Relaxed surfaces of Ti2Zn3Al3 (Pmmm)

Miller indices refer to the conventional cell with roughly a = 3.9 Å, b = 4.0 Å, c = 7.8 Å. A slab's termination, or an adsorbate's site, needn't be the most stable one. Unless it was free, the lattice is the bulk crystal's, which may come from another functional.

A (112) slab (12 Al, 8 Ti and 12 Zn atoms), relaxed in RPBE:
32
Lattice="5.6487 0 0 -0.042 9.689 0 0 0 21.6103" pbc="T T F"
Al 1.399 2.366 7.166
Al 4.255 2.354 7.165
Zn 2.796 4.805 7.227
Al 1.427 7.191 7.236
Zn -0.019 9.67 7.222
Zn 4.192 7.201 7.269
Ti -0.009 4.771 7.515
Ti 2.782 9.678 7.503
Al 4.277 0.762 9.649
Zn 0.015 3.132 9.649
Ti 2.834 3.158 9.606
Ti -0.012 8.034 9.65
Al 1.412 0.766 9.655
Zn 1.438 5.605 9.662
Al 4.221 5.596 9.68
Zn 2.806 7.988 9.66
Al 1.47 3.903 11.931
Zn 4.252 3.894 11.948
Ti 0.054 1.465 11.961
Zn 2.885 1.511 11.951
Ti 2.857 6.341 12.004
Zn 0.027 6.367 11.962
Al 1.414 8.737 11.962
Al 4.278 8.733 11.955
Ti 0.051 4.728 14.095
Ti 2.867 9.51 14.107
Zn 1.499 2.298 14.341
Al 4.263 2.308 14.374
Zn 2.895 4.694 14.384
Al 1.436 7.145 14.445
Al 4.292 7.133 14.445
Zn 0.019 9.519 14.389

A (112) slab with O added as an adsorbate (12 Al, 1 O, 8 Ti and 12 Zn atoms), relaxed in RPBE with the first 16 atoms held:
33
Lattice="5.6487 0 0 -0.042 9.689 0 0 0 21.6103" pbc="T T F"
Al 1.399 2.366 5.916
Al 4.255 2.354 5.915
Zn 2.796 4.805 5.977
Al 1.427 7.191 5.986
Zn 4.192 7.201 6.019
Zn -0.019 9.67 5.972
Ti -0.009 4.771 6.265
Ti 2.782 9.678 6.253
Al 1.412 0.766 8.405
Al 4.277 0.762 8.399
Zn 0.015 3.132 8.399
Ti 2.834 3.158 8.356
Zn 1.438 5.605 8.412
Al 4.221 5.596 8.43
Ti -0.012 8.034 8.4
Zn 2.806 7.988 8.41
Ti 0.054 1.473 10.681
Zn 2.882 1.531 10.698
Al 1.444 3.912 10.65
Zn 4.271 3.887 10.67
Zn 0.027 6.369 10.676
Al 1.41 8.749 10.729
Al 4.28 8.748 10.725
Ti 2.857 6.347 10.84
Ti 0.035 4.807 12.885
Ti 2.863 9.59 12.878
Zn 2.873 4.614 12.955
Zn 1.472 2.344 13.111
Al 4.29 2.333 13.136
Zn 0.02 9.629 13.135
Al 1.493 7.304 13.268
Al 4.222 7.283 13.254
O 0.043 6.384 14.02

A (112) slab with O added as an adsorbate (12 Al, 1 O, 8 Ti and 12 Zn atoms), relaxed in RPBE with the first 16 atoms held:
33
Lattice="5.6487 0 0 -0.042 9.689 0 0 0 21.6103" pbc="T T F"
Al 1.399 2.366 5.916
Al 4.255 2.354 5.915
Zn 2.796 4.805 5.977
Al 1.427 7.191 5.986
Zn 4.192 7.201 6.019
Zn -0.019 9.67 5.972
Ti -0.009 4.771 6.265
Ti 2.782 9.678 6.253
Al 1.412 0.766 8.405
Al 4.277 0.762 8.399
Zn 0.015 3.132 8.399
Ti 2.834 3.158 8.356
Zn 1.438 5.605 8.412
Al 4.221 5.596 8.43
Ti -0.012 8.034 8.4
Zn 2.806 7.988 8.41
Ti 0.05 1.492 10.672
Zn 2.883 1.514 10.703
Al 1.469 3.917 10.677
Zn 4.254 3.901 10.697
Zn 0.029 6.361 10.671
Al 1.43 8.748 10.739
Al 4.27 8.745 10.737
Ti 2.858 6.349 10.777
Ti 0.052 4.745 12.84
Ti 2.878 9.491 12.97
Zn 0.036 9.606 12.982
Zn 1.495 2.321 13.109
Al 4.275 2.334 13.132
Zn 2.895 4.683 13.098
Al 1.407 7.114 13.238
Al 4.331 7.102 13.237
O 2.871 7.937 14.122
